Relaxed point defects in Al2GeZnP4 (I-4)

Each is one defect in a periodic cell, named by the atoms that it adds and removes. Nearby atoms may have rearranged, and its site needn't be the most stable one. Unless it was free, the lattice is the bulk crystal's, which may come from another functional.

One P vacancy (Al12Ge6P23Zn6, charge +3), loosely relaxed in r2SCAN:
47
Lattice="2.7231 -8.1692 -5.455 2.7231 8.1692 -5.455 8.1692 -2.7231 5.455" pbc="T T T"
Al 5.45 -2.717 -8.246
Zn 8.403 -0.25 -7.892
Al 5.161 2.981 -7.861
P 4.101 -4.108 -6.851
P 6.731 -1.357 -6.814
P 4.065 1.29 -6.81
Ge 5.793 -5.158 -5.767
Al 2.766 -2.683 -5.463
Al 8.191 -2.692 -5.462
Ge 5.451 0.018 -5.422
Ge 10.886 -0.011 -5.429
Al 8.175 2.719 -5.407
Ge 5.447 5.446 -5.415
P 6.809 -4.076 -4.054
P 12.167 -4.132 -4.08
P 4.11 -1.332 -4.081
P 9.54 -1.331 -4.08
P 6.788 1.348 -4.071
P 4.093 4.088 -4.106
Al 2.704 0.018 -2.784
Zn 5.478 2.767 -2.76
Al 8.205 -5.475 -2.743
Zn 5.428 -2.685 -2.731
Zn 10.839 -2.728 -2.745
Al 8.161 -0.002 -2.72
P 9.509 -9.481 -1.385
P 9.516 -4.091 -1.375
P 1.437 -1.388 -1.377
P 6.835 -1.396 -1.373
P 4.097 1.336 -1.39
P 9.51 1.38 -1.381
P 6.821 4.089 -1.372
P 6.848 -6.789 -1.335
P 4.105 -4.044 -1.328
Al 10.577 5.105 -0.314
Ge 8.175 -2.743 -0.023
Al 5.502 -0.013 0.001
Al 10.854 -0.005 -0.006
Ge 8.13 2.687 -0.03
P 9.563 -6.829 1.322
P 9.499 -1.389 1.342
P 4.069 -1.347 1.346
P 6.851 -4.069 1.375
P 6.841 1.35 1.373
Zn 8.182 -5.462 2.712
Al 5.448 -2.724 2.697
Zn 8.198 -0.032 2.688

One P vacancy (Al12Ge6P23Zn6, charge -3), loosely relaxed in r2SCAN:
47
Lattice="2.7231 -8.1692 -5.455 2.7231 8.1692 -5.455 8.1692 -2.7231 5.455" pbc="T T T"
Al 5.427 -2.699 -8.224
P 4.12 -4.051 -6.858
P 4.182 1.34 -6.886
P 6.78 -1.345 -6.822
Al 8.181 -2.712 -5.46
Ge 5.401 -0.034 -5.454
Al 2.789 2.708 -5.514
Al 2.744 -2.775 -5.442
Ge 5.214 -5.553 -5.291
Al 2.77 -7.934 -5.223
P 6.813 -4.08 -4.133
P 12.225 -4.082 -4.131
P 9.575 -1.332 -4.106
P 6.778 1.34 -4.106
P 4.1 4.13 -4.125
P 4.082 -1.368 -4.041
Al 3.189 -6.072 -3.066
Al 8.135 -5.419 -2.753
Al 8.156 -0.019 -2.757
Zn 5.146 -7.843 -2.701
Zn 5.451 -2.804 -2.704
Zn 10.897 -2.741 -2.705
Al 2.707 0.014 -2.694
Zn 5.415 2.726 -2.738
P 4.007 -4.213 -1.473
P 9.528 -9.531 -1.366
P 6.833 -6.809 -1.358
P 6.796 -1.369 -1.352
P 9.527 1.352 -1.405
P 6.832 4.084 -1.394
P 9.505 -4.099 -1.338
P 1.315 -1.265 -1.282
P 4.022 1.415 -1.347
Al 5.429 -5.432 -0.052
Ge 2.761 -2.696 -0.072
Ge 8.256 -8.124 -0.003
Ge 8.168 -2.717 0.001
Al 5.38 0.03 0.003
Ge 8.182 2.717 -0.019
P 9.539 -1.352 1.344
P 9.758 -7.021 1.45
P 6.821 -4.067 1.377
P 3.946 -1.241 1.432
P 6.802 1.382 1.351
Zn 8.296 -5.476 2.734
Al 5.411 -2.648 2.708
Zn 8.169 0.03 2.734

One P vacancy (Al12Ge6P23Zn6, charge +1), loosely relaxed in r2SCAN:
47
Lattice="2.7231 -8.1692 -5.455 2.7231 8.1692 -5.455 8.1692 -2.7231 5.455" pbc="T T T"
Al 5.44 -2.778 -8.181
Zn 8.378 -0.205 -7.959
P 4.152 1.337 -6.88
P 4.109 -4.107 -6.787
P 6.757 -1.363 -6.827
Al 8.137 -2.769 -5.453
Ge 5.459 0.012 -5.45
Ge 10.891 -0.022 -5.44
Al 8.175 2.728 -5.427
Ge 5.451 5.429 -5.443
Ge 5.229 -5.577 -5.252
P 6.749 -4.12 -4.095
P 12.22 -4.138 -4.077
P 9.531 -1.357 -4.103
P 4.11 -1.33 -4.099
P 6.774 1.367 -4.077
P 4.109 4.085 -4.1
Al 8.17 -5.411 -2.77
Zn 5.499 -2.681 -2.756
Zn 10.884 -2.716 -2.751
Al 8.172 0.012 -2.754
Al 2.768 0.052 -2.754
Al 2.698 -5.325 -2.667
Zn 5.41 2.718 -2.685
P 9.534 -9.489 -1.388
P 9.51 -4.052 -1.388
P 4.129 -4.033 -1.367
P 1.447 -1.374 -1.393
P 6.837 -1.339 -1.375
P 9.523 1.381 -1.393
P 6.829 4.084 -1.384
P 6.861 -6.785 -1.346
P 3.993 1.42 -1.31
Al 10.702 5.212 -0.215
Al 10.915 -5.412 -0.051
Al 5.441 0.051 -0.05
Ge 8.188 -2.692 -0.028
Al 10.911 0.007 -0.041
Ge 8.147 2.702 -0.035
P 9.55 -6.821 1.326
P 4.085 -1.357 1.328
P 9.533 -1.355 1.342
P 6.862 -4.054 1.355
P 6.824 1.378 1.358
Zn 8.187 -5.445 2.719
Al 5.46 -2.727 2.703
Zn 8.215 0.049 2.704

One P vacancy (Al12Ge6P23Zn6, charge -1), loosely relaxed in r2SCAN:
47
Lattice="2.7231 -8.1692 -5.455 2.7231 8.1692 -5.455 8.1692 -2.7231 5.455" pbc="T T T"
Al 5.489 0.279 -10.553
Al 5.461 2.335 -8.473
Al 5.409 -2.717 -8.22
Zn 8.306 -0.209 -8.05
P 4.136 -4.078 -6.836
P 6.738 -1.356 -6.815
P 4.067 1.339 -6.81
Al 2.753 -2.75 -5.477
Al 8.168 -2.721 -5.455
Ge 5.403 0.009 -5.442
Ge 5.318 -5.579 -5.35
P 6.806 -4.092 -4.138
P 12.221 -4.074 -4.095
P 4.087 -1.358 -4.068
P 9.553 -1.333 -4.104
P 6.795 1.36 -4.116
P 4.103 4.118 -4.111
Al 8.167 -5.411 -2.793
Zn 5.468 -2.766 -2.751
Al 8.167 0.005 -2.757
Zn 10.863 -2.752 -2.702
Al 2.737 0.024 -2.705
Zn 5.461 2.746 -2.75
P 4.017 -4.204 -1.536
P 6.823 -6.791 -1.411
P 6.826 -1.378 -1.385
P 4.09 1.419 -1.404
P 9.513 1.382 -1.379
P 6.839 4.107 -1.389
P 9.558 -9.49 -1.31
P 9.493 -4.102 -1.347
P 1.355 -1.222 -1.23
Al 5.414 -5.428 -0.053
Ge 2.711 -2.771 -0.1
Al 5.445 0.043 -0.068
Ge 8.175 -8.129 -0.005
Ge 8.175 -2.714 -0.005
Al 10.884 0.007 0.004
Ge 8.176 2.746 -0.017
P 4.088 -1.405 1.282
P 6.823 1.381 1.341
P 9.572 -6.853 1.396
P 6.835 -4.083 1.351
P 9.505 -1.364 1.381
Al 5.506 -2.703 2.743
Zn 8.17 0.048 2.747
Zn 8.224 -5.389 2.797

One P vacancy (Al12Ge6P23Zn6, charge +2, atomic moments summing to 0.5 μB), relaxed in r2SCAN:
47
Lattice="2.7231 -8.1692 -5.455 2.7231 8.1692 -5.455 8.1692 -2.7231 5.455" pbc="T T T"
Al 5.448 -2.754 -8.218
Zn 8.39 -0.235 -7.918
Al 5.218 2.963 -7.91
P 4.108 -4.098 -6.829
P 6.737 -1.365 -6.823
P 4.086 1.302 -6.824
Ge 5.51 -5.404 -5.495
Al 2.766 -2.689 -5.487
Al 8.167 -2.735 -5.467
Ge 5.46 0.013 -5.431
Ge 10.887 -0.018 -5.436
Al 8.18 2.718 -5.421
Ge 5.445 5.443 -5.424
P 6.799 -4.082 -4.074
P 12.191 -4.141 -4.081
P 4.113 -1.332 -4.089
P 9.536 -1.347 -4.101
P 6.793 1.353 -4.08
P 4.107 4.082 -4.102
Al 8.193 -5.433 -2.756
Zn 10.857 -2.724 -2.758
Al 2.745 0.038 -2.764
Zn 5.473 -2.683 -2.749
Al 8.17 -0.002 -2.74
Zn 5.463 2.742 -2.737
P 9.524 -9.477 -1.393
P 9.521 -4.07 -1.376
P 1.443 -1.379 -1.386
P 6.839 -1.37 -1.372
P 4.082 1.381 -1.382
P 9.513 1.379 -1.387
P 6.83 4.086 -1.386
P 6.859 -6.787 -1.348
P 4.124 -4.028 -1.341
Al 10.613 5.137 -0.289
Ge 8.183 -2.719 -0.023
Al 5.469 0.017 -0.032
Al 10.87 0.003 -0.011
Ge 8.132 2.691 -0.032
P 9.556 -6.822 1.321
P 9.513 -1.375 1.35
P 4.075 -1.349 1.339
P 6.854 -4.062 1.364
P 6.825 1.363 1.363
Zn 8.18 -5.452 2.717
Al 5.455 -2.721 2.698
Zn 8.21 0.023 2.695

One P vacancy (Al12Ge6P23Zn6, charge -2, atomic moments summing to 0.4 μB), loosely relaxed in r2SCAN:
47
Lattice="2.7231 -8.1692 -5.455 2.7231 8.1692 -5.455 8.1692 -2.7231 5.455" pbc="T T T"
Al 5.484 0.182 -10.65
Al 5.422 -2.714 -8.225
Zn 7.983 0.126 -8.166
P 4.157 1.343 -6.865
P 4.121 -4.051 -6.847
P 6.754 -1.356 -6.818
Al 2.744 -2.752 -5.453
Al 8.183 -2.705 -5.464
Al 2.764 2.715 -5.501
Ge 5.403 -0.019 -5.446
Ge 5.265 -5.505 -5.288
P 6.822 -4.053 -4.121
P 12.209 -4.092 -4.107
P 9.565 -1.333 -4.105
P 6.783 1.351 -4.109
P 4.102 4.118 -4.122
P 4.081 -1.356 -4.044
Al 3.066 -5.989 -3.062
Al 8.149 -5.404 -2.764
Al 8.153 -0.011 -2.759
Zn 5.454 -2.775 -2.709
Zn 10.885 -2.737 -2.697
Al 2.719 0.029 -2.689
Zn 5.427 2.73 -2.736
P 4.026 -4.216 -1.5
P 6.818 -6.806 -1.398
P 6.805 -1.365 -1.355
P 9.516 1.36 -1.397
P 6.835 4.091 -1.392
P 9.55 -9.523 -1.343
P 9.497 -4.088 -1.335
P 1.339 -1.268 -1.272
P 4.034 1.43 -1.346
Al 5.43 -5.435 -0.05
Ge 2.746 -2.736 -0.08
Ge 8.219 -8.139 -0.012
Ge 8.168 -2.707 0.008
Al 5.398 0.038 -0.017
Ge 8.174 2.722 -0.022
P 9.697 -6.973 1.417
P 6.832 -4.079 1.37
P 9.532 -1.35 1.359
P 3.99 -1.302 1.381
P 6.806 1.387 1.353
Al 5.449 -2.674 2.722
Zn 8.173 0.04 2.739
Zn 8.271 -5.466 2.751

One Zn vacancy (Al12Ge6P24Zn5, charge -2), relaxed in r2SCAN:
47
Lattice="2.7231 -8.1692 -5.455 2.7231 8.1692 -5.455 8.1692 -2.7231 5.455" pbc="T T T"
Al 5.493 -2.776 -8.237
Zn 8.165 -0.022 -8.188
Al 5.439 2.723 -8.155
P 4.113 -4.101 -6.823
P 6.793 -1.384 -6.829
P 4.103 1.339 -6.794
Ge 5.469 -5.496 -5.487
Al 8.217 -2.781 -5.512
Al 2.742 -2.721 -5.454
Al 13.609 -2.726 -5.451
Ge 10.882 -0.005 -5.456
Ge 5.516 0.016 -5.431
Al 8.11 2.678 -5.404
Al 2.769 2.776 -5.413
Ge 5.384 5.434 -5.421
P 4.081 -6.785 -4.073
P 6.79 -4.105 -4.1
P 12.252 -4.111 -4.074
P 9.533 -1.353 -4.088
P 4.099 -1.324 -4.087
P 6.702 1.403 -4.007
P 4.2 4.029 -4.017
Al 8.136 0.038 -2.773
Al 8.164 -5.448 -2.738
Zn 5.442 -2.726 -2.734
Zn 10.906 -2.717 -2.729
Al 2.769 0.049 -2.681
Zn 10.877 2.732 -2.725
Al 8.114 5.411 -2.683
P 6.75 3.966 -1.451
P 9.508 -9.512 -1.373
P 6.81 -6.815 -1.363
P 9.509 -4.066 -1.359
P 1.376 -1.355 -1.384
P 6.819 -1.361 -1.373
P 9.505 1.37 -1.357
P 4.139 1.48 -1.435
P 4.058 -4.059 -1.344
Ge 8.156 -2.708 0.008
Al 5.394 0.043 -0.045
Ge 8.145 2.778 -0.042
P 6.818 1.387 1.348
P 9.517 -6.823 1.371
P 6.796 -4.06 1.371
P 4.078 -1.386 1.357
P 9.535 -1.375 1.369
Zn 8.171 0.01 2.711

One Zn vacancy (Al12Ge6P24Zn5, charge -1, atomic moments summing to 0.5 μB), loosely relaxed in r2SCAN:
47
Lattice="2.7231 -8.1692 -5.455 2.7231 8.1692 -5.455 8.1692 -2.7231 5.455" pbc="T T T"
Al 5.444 -0.002 -10.903
Al 5.484 -2.783 -8.173
Zn 8.165 -0.011 -8.185
P 4.098 -4.108 -6.802
P 6.803 -1.367 -6.816
P 4.099 1.346 -6.827
Ge 5.467 -5.488 -5.475
Al 8.205 -2.791 -5.502
Al 2.727 -2.713 -5.454
Ge 5.448 -0.002 -5.452
Al 2.744 2.728 -5.431
Ge 5.433 5.438 -5.441
P 4.092 -6.795 -4.081
P 6.784 -4.101 -4.094
P 12.262 -4.125 -4.077
P 4.092 -1.337 -4.075
P 9.516 -1.337 -4.098
P 6.752 1.402 -4.095
P 4.189 4.022 -4.055
Al 2.72 -5.447 -2.732
Al 8.156 -5.446 -2.738
Zn 5.455 -2.715 -2.731
Zn 10.894 -2.726 -2.727
Al 2.761 0.044 -2.679
Al 8.136 0.038 -2.704
Al 8.114 5.412 -2.689
P 6.755 3.95 -1.455
P 9.497 -9.525 -1.365
P 6.812 -6.82 -1.36
P 4.058 -4.057 -1.38
P 9.498 -4.069 -1.365
P 1.382 -1.363 -1.365
P 6.813 -1.36 -1.35
P 4.126 1.482 -1.435
P 9.526 1.386 -1.349
Ge 8.166 -8.169 -0.003
Al 5.435 -5.417 0.002
Ge 8.166 -2.71 0.012
Al 5.396 0.057 -0.033
Ge 8.141 2.758 -0.026
P 9.513 -6.82 1.366
P 6.817 -4.052 1.383
P 4.072 -1.372 1.362
P 9.521 -1.377 1.38
P 6.819 1.383 1.369
Zn 8.174 -5.435 2.73
Zn 8.163 0.004 2.727

One Al vacancy (Al11Ge6P24Zn6, charge -3), relaxed in r2SCAN:
47
Lattice="2.7231 -8.1692 -5.455 2.7231 8.1692 -5.455 8.1692 -2.7231 5.455" pbc="T T T"
Al 5.38 -2.707 -8.248
P 6.796 -1.351 -6.872
P 4.114 1.348 -6.854
P 4.123 -4.108 -6.818
Al 2.731 -2.747 -5.453
Al 8.194 -2.704 -5.486
Ge 5.46 -0.009 -5.49
Al 2.727 2.706 -5.458
Ge 5.404 -5.475 -5.38
P 4.032 -6.843 -4.185
P 12.298 -4.064 -4.172
P 6.835 -4.073 -4.107
P 4.099 -1.327 -4.093
P 9.563 -1.324 -4.109
P 6.802 1.337 -4.086
P 4.101 4.104 -4.108
Zn 5.416 -8.1 -2.806
Al 2.797 -5.478 -2.798
Zn 10.933 -2.782 -2.794
Al 8.164 -5.446 -2.726
Zn 5.448 -2.737 -2.739
Al 2.689 -0.067 -2.656
Al 8.189 -0.01 -2.726
Zn 5.437 2.729 -2.727
P 6.801 -6.802 -1.364
P 4.077 -4.091 -1.361
P 9.52 -4.063 -1.356
P 6.821 -1.379 -1.358
P 4.057 1.383 -1.351
P 6.842 4.058 -1.369
P 9.565 -9.579 -1.263
P 1.328 -1.326 -1.285
P 9.505 1.377 -1.349
Ge 8.216 -8.186 -0.084
Ge 2.694 -2.687 -0.082
Al 5.46 -5.429 0.009
Ge 8.166 -2.732 0.03
Al 5.412 -0.015 0.02
Ge 8.195 2.747 0.08
P 9.51 -6.832 1.37
P 6.812 -4.057 1.417
P 4.057 -1.413 1.37
P 9.524 -1.39 1.4
P 6.798 1.351 1.375
Zn 8.237 -5.418 2.782
Al 5.476 -2.645 2.795
Zn 8.105 -0.044 2.797

One Al vacancy (Al11Ge6P24Zn6, charge -2, atomic moments summing to 0.5 μB), relaxed in r2SCAN:
47
Lattice="2.7231 -8.1692 -5.455 2.7231 8.1692 -5.455 8.1692 -2.7231 5.455" pbc="T T T"
Al 5.374 -2.696 -8.23
P 4.109 1.339 -6.851
P 4.12 -4.102 -6.809
P 6.785 -1.35 -6.848
Al 2.731 -2.737 -5.452
Al 8.194 -2.706 -5.481
Ge 5.454 -0.002 -5.477
Al 2.731 2.708 -5.463
Ge 5.44 5.447 -5.454
Ge 5.41 -5.461 -5.373
P 4.034 -6.864 -4.212
P 12.34 -4.061 -4.213
P 6.832 -4.07 -4.094
P 4.097 -1.331 -4.077
P 9.568 -1.332 -4.104
P 6.798 1.337 -4.079
P 4.088 4.095 -4.08
Zn 5.397 -8.096 -2.773
Al 2.789 -5.507 -2.794
Zn 10.956 -2.786 -2.81
Al 8.165 -5.444 -2.72
Zn 5.451 -2.734 -2.731
Al 2.721 0.011 -2.684
Al 8.183 -0.02 -2.728
Zn 5.446 2.726 -2.719
Zn 10.864 2.701 -2.709
P 6.796 -6.8 -1.361
P 4.057 -4.083 -1.373
P 9.532 -4.062 -1.365
P 1.397 -1.441 -1.401
P 6.82 -1.381 -1.354
P 6.842 4.064 -1.372
P 9.56 -9.543 -1.303
P 4.067 1.396 -1.33
P 9.485 1.363 -1.338
Ge 8.206 -8.184 -0.064
Al 5.446 -5.433 0.009
Ge 8.172 -2.732 0.016
Al 5.426 -0.013 0.028
Ge 8.19 2.758 0.077
P 9.523 -6.833 1.379
P 6.797 -4.048 1.4
P 4.053 -1.387 1.394
P 9.514 -1.372 1.389
P 6.803 1.363 1.379
Al 5.47 -2.647 2.792
Zn 8.125 -0.012 2.783

One Ge vacancy (Al12Ge5P24Zn6, charge -4), relaxed in r2SCAN:
47
Lattice="2.7231 -8.1692 -5.455 2.7231 8.1692 -5.455 8.1692 -2.7231 5.455" pbc="T T T"
Al 5.436 -0.012 -10.853
Al 5.571 -2.706 -8.127
Zn 8.118 -0.1 -8.138
Al 5.334 2.708 -8.114
P 4.102 -4.089 -6.835
P 6.734 -1.322 -6.757
P 4.169 1.311 -6.762
Al 2.809 2.666 -5.552
Ge 5.425 -5.46 -5.458
Al 8.101 -2.67 -5.545
Ge 5.446 5.417 -5.453
Al 2.777 -2.652 -5.398
Ge 10.856 0 -5.436
Al 8.107 2.655 -5.363
P 4.13 -1.287 -4.164
P 6.749 1.279 -4.159
P 6.789 -4.106 -4.099
P 9.5 -1.357 -4.099
P 4.098 4.064 -4.099
P 4.075 -6.779 -4.043
P 12.248 -4.119 -4.023
Zn 5.339 -2.693 -2.792
Al 2.764 -0.1 -2.791
Al 8.145 0.111 -2.805
Zn 5.553 2.686 -2.786
Al 8.154 -5.432 -2.716
Zn 10.936 -2.6 -2.69
Al 8.168 5.433 -2.723
P 6.805 -6.826 -1.375
P 9.525 -4.045 -1.382
P 6.839 -1.365 -1.435
P 4.059 1.376 -1.396
P 9.515 -9.518 -1.349
P 4.079 -4.094 -1.348
P 1.359 -1.362 -1.336
P 9.539 1.367 -1.341
P 6.829 4.077 -1.327
Al 5.464 -0.003 -0.059
Ge 8.18 -2.684 -0.023
Ge 8.212 2.737 -0.003
P 9.529 -6.806 1.319
P 6.826 -4.044 1.342
P 4.105 -1.371 1.34
P 9.553 -1.374 1.362
P 6.814 1.392 1.359
Zn 8.172 -5.447 2.715
Zn 8.186 -0.006 2.715

One Ge vacancy (Al12Ge5P24Zn6, charge -3, atomic moments summing to 0.5 μB), relaxed in r2SCAN:
47
Lattice="2.7231 -8.1692 -5.455 2.7231 8.1692 -5.455 8.1692 -2.7231 5.455" pbc="T T T"
Al 5.441 -0.006 -10.868
Al 5.504 -2.719 -8.153
Zn 8.159 -0.037 -8.174
Al 5.395 2.721 -8.139
P 4.09 -4.086 -6.821
P 6.782 -1.326 -6.843
P 4.123 1.316 -6.839
Ge 5.446 -5.448 -5.474
Al 8.1 -2.666 -5.484
Al 2.806 2.657 -5.486
Ge 5.446 5.422 -5.455
Al 2.771 -2.648 -5.381
Ge 10.874 -0.002 -5.44
Al 8.121 2.654 -5.354
P 4.139 -1.267 -4.178
P 6.754 1.257 -4.172
P 4.094 -6.768 -4.07
P 6.776 -4.096 -4.081
P 12.234 -4.118 -4.052
P 9.506 -1.336 -4.087
P 4.119 4.07 -4.075
Zn 5.333 -2.673 -2.781
Al 2.763 -0.11 -2.784
Al 8.144 0.113 -2.781
Zn 5.547 2.658 -2.781
Al 8.158 -5.43 -2.718
Zn 10.891 -2.667 -2.715
Al 8.168 5.432 -2.721
P 9.517 -9.517 -1.356
P 6.818 -6.819 -1.366
P 9.51 -4.054 -1.364
P 6.837 -1.363 -1.421
P 4.06 1.365 -1.397
P 4.09 -4.092 -1.334
P 1.36 -1.37 -1.335
P 9.553 1.358 -1.329
P 6.805 4.082 -1.343
Ge 8.17 -2.684 -0.011
Al 5.461 -0.002 -0.05
Ge 8.192 2.73 -0.011
P 9.528 -6.814 1.337
P 4.1 -1.377 1.347
P 6.83 -4.052 1.356
P 9.545 -1.383 1.38
P 6.813 1.391 1.361
Zn 8.175 -5.451 2.724
Zn 8.183 0.001 2.716

One interstitial P atom (Al12Ge6P25Zn6, charge +1), loosely relaxed in r2SCAN:
49
Lattice="2.7231 -8.1692 -5.455 2.7231 8.1692 -5.455 8.1692 -2.7231 5.455" pbc="T T T"
Al 5.462 -0.045 -10.82
Al 5.388 -2.802 -8.219
Zn 8.175 -0.037 -8.139
P 4.129 1.352 -6.889
P 6.747 -1.381 -6.844
P 4.321 -3.905 -6.395
Al 8.168 -2.703 -5.484
Ge 5.441 0.026 -5.5
Ge 10.861 -0.006 -5.379
Ge 5.58 -5.455 -5.28
Al 2.736 -2.627 -5.256
P 6.784 1.382 -4.15
P 4.092 4.121 -4.169
P 12.192 -4.14 -4.09
P 9.523 -1.365 -4.067
P 4.143 -6.809 -4.039
P 6.961 -4.132 -3.99
P 4.116 -1.212 -4
Zn 5.461 -2.738 -2.78
Al 8.15 0.039 -2.81
Zn 5.449 2.775 -2.81
Al 8.312 -5.548 -2.685
Al 2.758 -5.443 -2.742
Zn 10.901 -2.725 -2.742
Al 2.682 0.113 -2.695
Zn 11.002 -8.12 -1.737
P 6.83 -1.37 -1.474
P 9.502 1.445 -1.516
P 6.797 4.192 -1.501
P 6.871 -6.856 -1.369
P 9.607 -4.132 -1.362
P 4.081 -4.048 -1.403
P 1.369 -1.321 -1.381
P 4.055 1.48 -1.4
P 9.437 -9.614 -1.227
Ge 8.112 -2.79 -0.17
Al 5.393 -0.043 -0.171
Al 10.918 0.085 -0.173
Ge 8.176 2.853 -0.216
Al 5.459 -5.44 -0.055
Ge 2.736 -2.693 -0.048
P 9.553 -1.437 1.072
P 6.856 1.38 1.086
P 6.828 -4.042 1.298
P 4.065 -1.31 1.298
P 9.515 -6.824 1.407
P 8.795 0.542 1.595
Al 5.461 -2.651 2.605
Zn 8.19 -5.37 2.67

One interstitial P atom (Al12Ge6P25Zn6, charge +3), relaxed in r2SCAN:
49
Lattice="2.7231 -8.1692 -5.455 2.7231 8.1692 -5.455 8.1692 -2.7231 5.455" pbc="T T T"
Al 5.48 -2.715 -8.188
Al 5.411 2.723 -8.182
P 4.042 -4.036 -6.875
P 6.783 -1.315 -6.834
P 4.103 1.339 -6.815
Ge 5.223 -5.449 -5.473
Ge 5.452 0.019 -5.471
Al 2.747 2.702 -5.46
Al 8.174 2.718 -5.453
Al 8.198 -2.534 -5.441
P 6.814 -4.136 -4.161
P 4.056 -6.821 -4.054
P 4.139 -1.35 -4.101
P 6.816 1.321 -4.1
P 4.09 4.114 -4.112
P 12.28 -4.061 -4.049
P 9.597 -1.306 -4.046
Zn 5.45 2.718 -2.897
Al 2.685 -0.058 -2.8
Zn 5.452 -8.16 -2.732
Zn 10.906 -2.712 -2.719
Al 8.181 0.012 -2.724
Al 8.167 -5.445 -2.573
Zn 5.375 -2.671 -2.649
P 9.479 -9.533 -1.354
P 4.067 -4.107 -1.375
P 9.536 -4.04 -1.35
P 1.396 -1.368 -1.367
P 6.871 -1.409 -1.384
P 9.58 1.344 -1.396
P 6.81 -6.85 -1.346
P 4.062 1.399 -1.309
P 6.825 4.041 -1.294
Ge 8.186 -8.146 0.019
Al 10.876 -5.426 0.013
Ge 2.725 -2.749 -0.038
Ge 8.172 -2.744 0.015
Al 5.432 -0.193 -0.003
P 5.432 2.716 -0.025
Ge 8.387 2.724 -0.005
P 6.786 1.41 1.292
P 9.525 -6.804 1.367
P 6.832 -4.091 1.375
P 4.014 -1.418 1.384
P 9.509 -1.362 1.362
Zn 8.198 -5.437 2.721
Al 5.483 -2.696 2.658
Zn 8.201 -0.085 2.79
Al 8.177 -2.726 5.437

One interstitial P atom (Al12Ge6P25Zn6, charge -1), loosely relaxed in r2SCAN:
49
Lattice="2.7231 -8.1692 -5.455 2.7231 8.1692 -5.455 8.1692 -2.7231 5.455" pbc="T T T"
P 6.482 0.675 -8.875
Al 5.489 -2.537 -8.309
Al 5.416 2.62 -8.138
Zn 8.377 -0.191 -7.983
P 4.189 -3.934 -6.993
P 6.81 -1.43 -6.694
P 4.019 1.371 -6.703
Ge 5.7 -5.251 -5.702
Al 2.784 -2.799 -5.43
Al 8.245 -2.73 -5.378
Ge 5.442 0 -5.43
P 3.752 -5.958 -4.95
P 12.173 -4.047 -4.186
P 6.883 -4.087 -4.055
P 4.116 -1.369 -4.063
P 6.827 1.345 -4.104
P 4.098 4.137 -4.095
P 9.589 -1.328 -4.045
Zn 5.492 2.744 -2.799
Al 8.209 -5.477 -2.713
Zn 5.463 -2.753 -2.735
Zn 10.908 -2.734 -2.673
Al 2.731 -0.009 -2.725
Al 8.176 -0.005 -2.72
Zn 10.859 2.731 -2.697
Al 8.146 5.434 -2.74
P 4.186 1.341 -1.454
P 9.465 -9.51 -1.4
P 4.077 -4.118 -1.398
P 1.38 -1.357 -1.355
P 6.85 -1.411 -1.363
P 6.804 4.068 -1.373
P 6.88 -6.818 -1.326
P 9.545 -4.118 -1.323
P 9.482 1.375 -1.335
Al 10.896 -10.849 -0.014
Ge 8.213 -8.159 0.044
Al 5.463 -5.448 -0.012
Ge 2.721 -2.75 -0.048
Ge 8.188 -2.754 0.019
Al 5.467 -0.035 -0.012
Ge 8.112 2.704 0.011
Al 10.827 0.013 0.08
P 4.083 -1.423 1.326
P 6.818 -4.08 1.385
P 9.48 -1.388 1.425
P 6.804 1.33 1.369
P 9.51 -6.809 1.45
Zn 8.177 0.029 2.773

One interstitial P atom (Al12Ge6P25Zn6, charge -3), loosely relaxed in r2SCAN:
49
Lattice="2.7231 -8.1692 -5.455 2.7231 8.1692 -5.455 8.1692 -2.7231 5.455" pbc="T T T"
Al 5.477 -0.05 -10.796
Al 5.49 -2.66 -8.099
P 4.154 -4.111 -6.787
P 6.903 -1.329 -6.763
P 4.152 1.453 -6.712
Al 8.268 -2.772 -5.477
Al 2.77 -2.721 -5.458
Ge 5.51 -5.448 -5.409
Ge 5.496 0.008 -5.44
Al 8.175 2.738 -5.403
Ge 5.448 5.485 -5.399
P 6.949 -4.161 -4.074
P 4.159 -1.374 -4.064
P 9.624 -1.39 -4.114
P 3.974 4.159 -4.143
P 4.157 -6.802 -4.034
P 6.783 1.358 -4.05
P 10.787 -5.585 -3.853
P 12.34 -3.94 -3.832
Al 8.455 -5.504 -2.809
Al 8.242 -0.05 -2.806
Zn 5.337 2.825 -2.842
Zn 5.582 -8.131 -2.683
Al 2.771 -5.435 -2.708
Zn 5.533 -2.805 -2.741
Al 2.73 -0.008 -2.747
Zn 10.948 -2.591 -2.576
P 6.77 4.152 -1.56
P 9.555 1.338 -1.508
P 1.387 -1.35 -1.36
P 6.907 -1.426 -1.443
P 4.045 1.424 -1.442
P 6.891 -6.718 -1.294
P 4.087 -4.059 -1.34
P 9.55 -4.037 -1.305
P 9.561 -9.626 -1.231
Ge 7.496 2.086 -0.548
Al 5.642 0.167 -0.245
Ge 8.22 -8.16 0.005
Ge 8.176 -2.727 0.023
Al 10.814 0.064 -0.01
P 4.176 -1.233 1.251
P 9.569 -6.806 1.383
P 6.813 -4.023 1.403
P 9.525 -1.373 1.37
P 6.209 0.536 1.902
Zn 8.204 -5.405 2.708
Al 5.444 -2.593 2.685
Zn 8.236 -0.108 2.84
